Tetragonal Rh2Co12NiPt from first principles

This crystal was modelled from RhCo6Pt (P4/mmm; itself a constructed crystal) by replacing 50% of the Pt by Ni in an ordered pattern.

How was it computed?
Structure relaxed by PBEsol in the program VASP. Also run on that structure: r2SCAN (VASP). Relaxed separately: the machine-learned potential PET-OMat-S.

Computing times, on virtual CPUs of a shared AMD EPYC server
Method | k-points | One run
PBEsol (VASP) | 6×6×6 | not given
r2SCAN (VASP) | 6×6×6 | not given
PET-OMat-S | n/a | under 1 s on 1 CPU
PBEsol+DMFT (w2dynamics) | 8×8×8 | 22 min on 16 CPUs
One run is the wall time to compute the 16-atom cell from scratch, at fixed geometry with those k-points, plus any analysis of its bands, orbitals and charges, which differs between methods. DMFT's k-points and times are for primitive cells, which can have fewer atoms, and one run covers its bands and all the iterations of its loop.

The spins were started parallel, and another order may lie lower.

Where are the atoms?
The crystal is tetragonal (I4/mmm). Its primitive cell in extended XYZ format, in Å:
16
Lattice="-3.5529 0 -3.5529 3.5529 0 -3.5529 0 -7.0898 3.5529" pbc="T T T"
Co 0 0 0
Co 0 0 -3.553
Co 0 -3.545 0
Co 0 -3.545 -3.553
Co 1.776 -1.795 -3.498
Co -1.776 -1.795 -3.608
Co -1.776 -5.295 0.055
Co 1.776 -5.295 -0.055
Co -0.055 -1.795 -5.329
Co 0.055 -1.795 -1.776
Co -0.055 -5.295 1.776
Co 0.055 -5.295 -1.776
Rh -1.776 -7.038 -1.776
Rh -1.776 -0.052 -1.776
Ni 1.776 -3.545 -1.776
Pt -1.776 -3.545 -1.776

What does the calculation predict?
Property | PBEsol | PET-OMat-S | r2SCAN
Formation energy (eV/atom) | 0.030 | 0.015 | n/a
Spin moment per atom (μB) | 1.37 | n/a | 1.61
Volume per atom (Å³) | 11.19 | 11.72 | n/a
Bulk modulus (GPa) | n/a | 151 | n/a

It has no band gap in PBEsol, and the states at the Fermi level are mainly Co d. Dynamical mean-field theory (PBEsol+DMFT in w2dynamics; U = 7.3 eV and J = 0.88 eV on Co d; U = 8.5 eV and J = 0.93 eV on Ni d; U = 4.5 eV and J = 0.67 eV on Rh d) describes the paramagnet at 600 K. Such results depend on U and J. The paramagnet is a Fermi liquid. It has a mass enhancement of 2.2 and unscreened d moments of up to 0.8 μB.

What is known of its stability?
At 0 K, PET-OMat-S finds no imaginary vibration in a supercell of 64 atoms. In PBEsol it is unstable against its elements.